Relaxed surfaces of GaInAs2 (Pca21)

Miller indices refer to the conventional cell with roughly a = 7.2 Å, b = 8.3 Å, c = 13.6 Å. A slab's termination, or an adsorbate's site, needn't be the most stable one. Unless it was free, the lattice is the bulk crystal's, which may come from another functional.

A (010) slab (32 As, 16 Ga and 16 In atoms), relaxed in r2SCAN+rVV10:
64
Lattice="7.1461 0 0 0 13.5708 0 0 0 29.0502" pbc="T T F"
As 5.415 0.664 6.907
As 5.305 7.45 6.907
As 0.786 4.339 7.171
As 2.787 11.124 7.171
In 5.661 3.141 7.66
In 5.058 9.926 7.66
Ga 0.221 6.601 7.786
Ga 3.352 13.386 7.786
In 6.518 0.028 9.242
As 1.823 1.002 9.247
In 4.201 6.813 9.242
As 1.75 7.788 9.247
Ga 1.749 3.476 9.258
Ga 1.824 10.262 9.258
As 4.091 4.194 9.462
As 6.629 10.979 9.462
As 0.543 4.202 11.289
As 3.03 10.988 11.289
In 2.962 0.054 11.444
Ga 5.367 3.432 11.434
In 0.611 6.839 11.444
Ga 5.352 10.218 11.434
As 5.425 0.98 11.472
As 5.294 7.766 11.472
As 4.254 4.366 13.396
As 6.466 11.151 13.396
Ga 6.508 0.045 13.461
In 1.793 3.436 13.463
Ga 4.211 6.831 13.461
In 1.78 10.221 13.463
As 1.693 0.812 13.613
As 1.881 7.597 13.613
As 5.266 0.812 15.437
As 5.454 7.597 15.437
Ga 2.935 0.045 15.589
In 5.366 3.436 15.588
Ga 0.638 6.831 15.589
In 5.353 10.221 15.588
As 0.68 4.366 15.654
As 2.893 11.151 15.654
In 6.536 0.054 17.606
As 1.852 0.98 17.578
Ga 1.794 3.432 17.616
In 4.184 6.839 17.606
As 1.721 7.766 17.578
Ga 1.779 10.218 17.616
As 4.116 4.202 17.762
As 6.603 10.988 17.762
As 0.517 4.194 19.588
As 3.056 10.979 19.588
In 2.945 0.028 19.808
As 5.396 1.002 19.803
Ga 5.322 3.476 19.792
In 0.628 6.813 19.808
As 5.323 7.788 19.803
Ga 5.398 10.262 19.792
Ga 3.794 6.601 21.264
Ga 6.925 13.386 21.264
In 2.088 3.141 21.39
In 1.485 9.926 21.39
As 4.359 4.339 21.88
As 6.36 11.124 21.88
As 1.842 0.664 22.144
As 1.731 7.45 22.144

A (320) slab (80 As, 40 Ga and 40 In atoms), relaxed in r2SCAN+rVV10:
160
Lattice="13.5708 0 0 0 28.691 0 0 0 22.8614" pbc="T T F"
As 5.836 1.982 6.93
As 12.882 23.188 6.932
As 12.723 1.67 7.013
As 5.851 8.989 7.028
As 12.82 15.789 7.038
As 2.424 25.793 6.997
As 9.448 28.055 6.961
As 2.439 4.075 7.073
As 9.178 6.619 7.129
As 12.662 8.605 7.128
As 2.607 18.733 7.091
As 9.438 20.607 7.091
As 6.148 23.578 7.078
As 2.625 11.358 7.181
As 6.156 16.246 7.178
As 9.179 13.526 7.251
Ga 10.441 1.417 7.732
Ga 3.574 2.064 7.739
In 10.321 15.81 7.732
In 3.624 16.413 7.701
In 0.188 18.09 7.74
In 7.008 21.223 7.749
In 10.415 22.943 7.69
In 3.625 23.595 7.669
In 6.992 28.479 7.712
Ga 0.177 3.695 7.811
Ga 10.347 8.615 7.781
Ga 3.573 9.219 7.773
In 0.147 10.88 7.783
Ga 0.224 25.234 7.774
Ga 6.922 7.016 7.859
Ga 6.952 14.108 7.899
As 2.388 7.715 9.24
In 13.524 0.552 9.283
In 6.709 2.909 9.267
In 3.3 5.246 9.28
In 10.076 5.379 9.283
As 12.725 5.356 9.26
Ga 13.479 7.711 9.275
In 6.707 10.106 9.281
As 9.345 10.209 9.287
Ga 3.256 12.45 9.285
As 5.725 12.558 9.281
Ga 10.072 12.56 9.321
As 12.538 12.632 9.32
As 2.38 14.751 9.288
Ga 13.472 14.925 9.258
Ga 6.722 17.284 9.344
Ga 3.282 19.621 9.279
As 5.756 19.556 9.329
Ga 10.078 19.753 9.301
In 13.527 22.108 9.279
Ga 6.725 24.431 9.321
In 3.321 26.786 9.281
In 10.089 26.924 9.265
As 2.583 0.619 9.403
As 9.361 2.843 9.365
As 5.935 5.44 9.411
As 9.183 17.463 9.395
As 12.542 19.655 9.432
As 2.584 21.978 9.441
As 12.732 26.724 9.371
As 5.964 26.786 9.44
As 9.2 24.448 9.453
As 12.751 16.106 11.329
As 2.395 18.546 11.316
As 9.346 20.941 11.334
As 5.787 23.363 11.35
As 5.809 1.65 11.426
Ga 10.115 1.746 11.443
As 12.73 8.751 11.405
In 3.328 8.894 11.41
In 13.465 11.3 11.405
As 2.545 11.421 11.415
As 9.33 13.569 11.447
In 3.304 16.07 11.395
Ga 13.484 18.471 11.374
In 6.689 20.885 11.406
Ga 3.329 23.243 11.418
Ga 10.138 23.274 11.403
As 12.594 23.339 11.435
As 2.408 25.523 11.425
Ga 13.496 25.633 11.436
Ga 6.71 28.047 11.425
As 9.194 28.157 11.436
As 12.572 1.626 11.512
Ga 3.353 1.715 11.458
As 2.561 4.048 11.528
In 13.475 4.105 11.455
As 9.18 6.443 11.545
Ga 6.699 6.519 11.488
As 5.966 8.883 11.532
In 10.089 8.919 11.467
In 6.68 13.69 11.456
In 10.113 16.095 11.451
As 5.945 16.238 11.457
As 2.415 0.542 13.409
As 9.369 3.012 13.421
As 5.757 5.335 13.429
As 12.75 26.895 13.421
Ga 13.511 0.558 13.54
As 12.541 5.433 13.533
As 2.398 7.527 13.466
Ga 13.507 7.705 13.517
Ga 3.287 12.43 13.54
As 5.753 12.358 13.541
As 12.72 19.55 13.45
As 2.575 22.146 13.496
As 9.368 24.371 13.458
As 5.946 26.956 13.49
In 6.741 2.881 13.582
Ga 3.293 5.236 13.56
Ga 10.067 5.369 13.582
Ga 6.686 10.064 13.603
As 9.165 10.238 13.574
As 12.511 12.432 13.58
Ga 10.042 12.539 13.576
As 2.559 14.78 13.574
In 13.492 14.884 13.581
Ga 6.694 17.279 13.586
As 9.173 17.275 13.621
In 3.291 19.61 13.579
As 5.94 19.634 13.601
In 10.085 19.744 13.581
In 13.494 22.08 13.595
In 6.739 24.438 13.578
In 3.304 26.756 13.596
In 10.106 26.895 13.581
Ga 0.166 10.881 14.963
Ga 0.137 17.973 15.002
In 0.222 3.767 15.112
In 6.973 6.899 15.121
In 3.536 9.179 15.129
In 6.932 14.109 15.078
Ga 10.358 15.771 15.088
Ga 3.562 16.374 15.08
Ga 6.962 21.294 15.051
Ga 10.359 22.926 15.123
Ga 3.655 23.573 15.129
In 0.206 25.201 15.149
Ga 7.01 28.446 15.087
In 10.41 1.395 15.192
In 3.629 2.046 15.172
In 10.409 8.576 15.161
As 2.393 11.463 15.61
As 12.941 8.744 15.683
As 9.41 13.632 15.68
As 5.877 16.384 15.734
As 2.392 18.371 15.732
As 12.933 1.412 15.783
As 2.652 4.383 15.77
As 9.392 6.256 15.771
As 6.035 9.2 15.823
As 12.636 16 15.834
As 9.224 20.915 15.788
As 5.937 23.319 15.848
As 6.097 1.801 15.93
As 12.621 23.008 15.931
As 2.663 25.626 15.901
As 9.209 27.888 15.864

A (110) slab (32 As, 16 Ga and 16 In atoms), relaxed in r2SCAN+rVV10:
64
Lattice="10.9469 0 0 0 13.5708 0 0 0 24.7765" pbc="T T F"
As 9.854 2.47 7.013
As 1.037 5.816 7.241
As 1.323 12.729 7.403
Ga 10.169 0.251 7.812
As 3.591 9.426 7.793
Ga 0.786 3.56 8.013
As 5.796 2.497 8.174
Ga 1.447 10.457 8.16
In 3.008 6.964 8.457
As 7.961 6.094 8.709
As 8.217 12.756 8.841
In 8.179 3.462 8.863
Ga 6.081 0.349 9.057
In 10.454 6.549 9.311
As 10.766 9.25 9.49
In 8.407 10.265 9.506
In 2.011 13.53 9.844
As 1.913 2.585 9.922
In 4.424 3.335 10.251
In 4.28 10.058 10.257
As 4.47 12.711 10.396
As 4.401 5.965 10.454
Ga 6.788 6.621 10.75
As 6.644 9.112 10.974
As 9.06 2.601 11.277
In 9.063 13.536 11.336
Ga 0.421 3.349 11.709
As 0.524 5.799 11.673
Ga 0.427 10.077 11.773
As 0.511 12.538 11.792
Ga 2.77 6.707 12.143
As 2.674 9.188 12.177
As 5.225 2.402 12.599
Ga 5.129 13.493 12.633
Ga 7.472 3.292 13.004
As 7.388 5.753 12.985
Ga 7.478 10.134 13.067
As 7.375 12.585 13.103
In 9.783 6.75 13.441
As 9.786 9.386 13.499
As 1.255 2.327 13.803
Ga 1.111 13.407 14.026
As 3.498 12.75 14.322
As 3.428 5.926 14.381
In 3.619 3.273 14.519
In 3.475 10.121 14.525
In 5.887 6.745 14.933
As 5.986 9.37 14.855
As 8.08 2.464 15.286
In 10.439 3.48 15.27
In 8.392 13.334 15.465
Ga 1.818 7.135 15.719
As 10.629 5.971 15.935
In 10.667 10.248 15.913
As 10.884 12.879 16.067
In 4.891 0.179 16.319
Ga 6.451 3.671 16.617
As 2.103 9.282 16.603
Ga 7.113 10.346 16.763
As 4.308 2.641 16.983
Ga 8.677 7.036 16.965
As 6.576 5.943 17.374
As 6.862 12.601 17.536
As 8.992 9.255 17.763

A (100) slab (32 As, 16 Ga and 16 In atoms), relaxed in r2SCAN+rVV10:
64
Lattice="8.2926 0 0 0 13.5708 0 0 0 27.5517" pbc="T T F"
As 3.223 9.634 6.835
As 7.14 9.336 7.038
In 3.128 7.297 7.712
Ga 7.235 7.181 7.864
As 5.313 12.692 8.108
As 0.924 12.919 8.053
In 1.035 10.29 8.222
Ga 5.173 10.255 8.248
As 5.25 5.846 8.299
As 0.97 6.032 8.522
In 1.032 3.493 8.952
Ga 5.219 3.566 9.008
In 3.122 13.213 9.417
As 7.144 2.272 9.55
Ga 7.265 13.202 9.451
As 3.244 2.414 9.718
As 5.07 9.424 10.635
As 1.145 9.259 10.767
Ga 1.052 6.819 10.929
In 5.169 6.813 10.874
Ga 3.112 10.116 11.946
In 7.247 10.107 11.94
As 7.351 12.732 11.88
Ga 3.111 3.329 12.045
In 7.252 3.327 12.044
As 3.014 5.782 11.969
As 3.012 12.559 11.984
As 7.352 5.965 12.087
As 1.144 2.378 13.139
Ga 1.044 13.474 13.094
In 5.173 13.481 13.111
As 5.075 2.547 13.274
As 3.218 9.332 14.278
In 3.12 6.696 14.44
As 7.149 9.164 14.413
Ga 7.249 6.689 14.458
In 1.04 10.113 15.508
Ga 5.181 10.114 15.507
As 0.941 12.75 15.464
In 1.045 3.322 15.612
Ga 5.18 3.33 15.605
As 5.281 5.773 15.568
As 5.279 12.567 15.583
As 0.942 5.947 15.672
Ga 7.241 0.034 16.623
In 3.124 0.028 16.678
As 7.148 2.474 16.785
As 3.223 2.638 16.916
As 5.048 9.199 17.834
As 1.148 9.057 18.002
Ga 1.027 6.416 18.101
In 5.17 6.427 18.135
Ga 3.074 10.352 18.543
In 7.261 10.278 18.599
As 7.322 12.817 19.03
Ga 3.119 3.47 19.304
In 7.258 3.504 19.33
As 3.042 12.631 19.253
As 2.979 5.907 19.444
As 7.369 6.134 19.499
Ga 1.057 0.395 19.688
In 5.165 0.512 19.84
As 1.153 2.551 20.514
As 5.07 2.848 20.717
